Relaxed surfaces of AgYTe2 (P-421m)

Miller indices refer to the conventional cell with roughly a = 7.2 Å, c = 4.5 Å. A slab's termination, or an adsorbate's site, needn't be the most stable one. Unless it was free, the lattice is the bulk crystal's, which may come from another functional.

A (001) slab (6 Ag, 12 Te and 6 Y atoms), relaxed in r2SCAN+rVV10:
24
Lattice="7.1143 0 0 0 7.1143 0 0 0 27.2246" pbc="T T F"
Te 2.014 1.543 7.554
Te 5.1 5.571 7.554
Y 0 3.557 8.444
Ag 0 0 8.958
Ag 3.557 3.557 8.958
Y 3.557 0 9.689
Te 5.61 2.053 10.423
Te 1.504 5.061 10.423
Te 2.108 1.449 12.236
Te 5.006 5.665 12.236
Y 0 3.557 12.788
Ag 0 0 13.612
Ag 3.557 3.557 13.612
Y 3.557 0 14.436
Te 5.665 2.108 14.988
Te 1.449 5.006 14.988
Te 2.053 1.504 16.802
Te 5.061 5.61 16.802
Y 0 3.557 17.536
Ag 0 0 18.267
Ag 3.557 3.557 18.267
Y 3.557 0 18.781
Te 5.571 2.014 19.671
Te 1.543 5.1 19.671

A (102) slab (10 Ag, 20 Te and 10 Y atoms), relaxed in r2SCAN+rVV10:
40
Lattice="7.1143 0 0 0 14.9636 0 0 0 26.8476" pbc="T T F"
Te 5.662 11.108 7.747
Te 1.612 7.262 8.819
Te 4.795 0.402 8.871
Y 3.586 9.457 9.145
Ag 3.797 12.822 9.081
Ag 7.099 9.475 9.59
Y 6.81 13.34 9.551
Te 5.675 4.472 9.662
Ag 3.596 6.204 10.623
Te 1.938 11.445 10.55
Y 3.763 2.528 10.869
Te 1.359 0.575 11.021
Y 0.115 6.416 11.366
Te 5.094 8.591 11.479
Ag 7.057 3.031 11.684
Te 5.593 12.671 12.209
Te 2.194 4.605 12.548
Ag 3.469 14.61 12.759
Y 3.559 10.665 13.21
Te 1.455 8.563 13.353
Te 5.013 1.989 13.495
Y 0.002 14.851 13.637
Ag 7.026 10.906 14.089
Te 5.752 5.947 14.3
Te 2.035 12.845 14.639
Ag 3.499 7.521 15.163
Te 1.537 1.961 15.368
Y 3.673 4.136 15.482
Te 4.916 9.977 15.826
Y 0.206 8.024 15.979
Ag 0.039 4.348 16.225
Te 5.495 14.071 16.297
Te 2.118 6.081 17.186
Ag 3.542 1.077 17.258
Y 3.253 12.176 17.297
Y 0.029 1.095 17.703
Ag 0.24 12.694 17.767
Te 5.169 3.29 18.029
Te 1.238 10.15 17.976
Te 2.104 14.408 19.101

A (100) slab (4 Ag, 8 Te and 4 Y atoms), relaxed in r2SCAN+rVV10:
16
Lattice="4.6322 0 0 0 7.1143 0 0 0 28.8542" pbc="T T F"
Te 1.128 4.937 7.351
Y 3.459 3.907 8.971
Ag 0.913 6.537 9.525
Te 1.152 2.134 10.272
Te 3.367 5.725 11.31
Ag 4.589 3.469 12.531
Y 1.007 0.236 12.66
Te 3.349 1.52 14.167
Te 1.284 5.077 14.687
Y 3.625 3.793 16.194
Ag 0.043 7.026 16.324
Te 1.265 2.168 17.544
Te 3.48 5.691 18.582
Ag 3.719 2.98 19.329
Y 1.174 0.35 19.883
Te 3.504 1.38 21.503

A (101) slab (6 Ag, 12 Te and 6 Y atoms), relaxed in r2SCAN+rVV10:
24
Lattice="7.1143 0 0 0 8.4894 0 0 0 25.661" pbc="T T F"
Te 5.796 6.097 7.586
Te 4.847 1.941 7.818
Ag 3.885 7.962 8.521
Y 6.931 0.135 8.905
Y 3.782 4.494 9.15
Te 1.409 2.618 9.89
Ag 6.988 5.025 9.876
Te 2.046 6.891 10.224
Te 5.656 0.142 11.62
Ag 3.504 2.094 11.762
Te 4.963 4.564 11.875
Y 7.092 2.607 12.615
Y 3.535 7.05 13.046
Te 1.406 5.093 13.786
Ag 7.062 7.563 13.899
Te 2.099 1.025 14.041
Te 5.604 2.766 15.437
Ag 3.431 4.631 15.785
Te 4.966 7.039 15.771
Y 0.224 5.162 16.511
Y 3.374 1.032 16.756
Ag 0.328 1.695 17.14
Te 1.29 7.716 17.843
Te 2.239 3.56 18.075
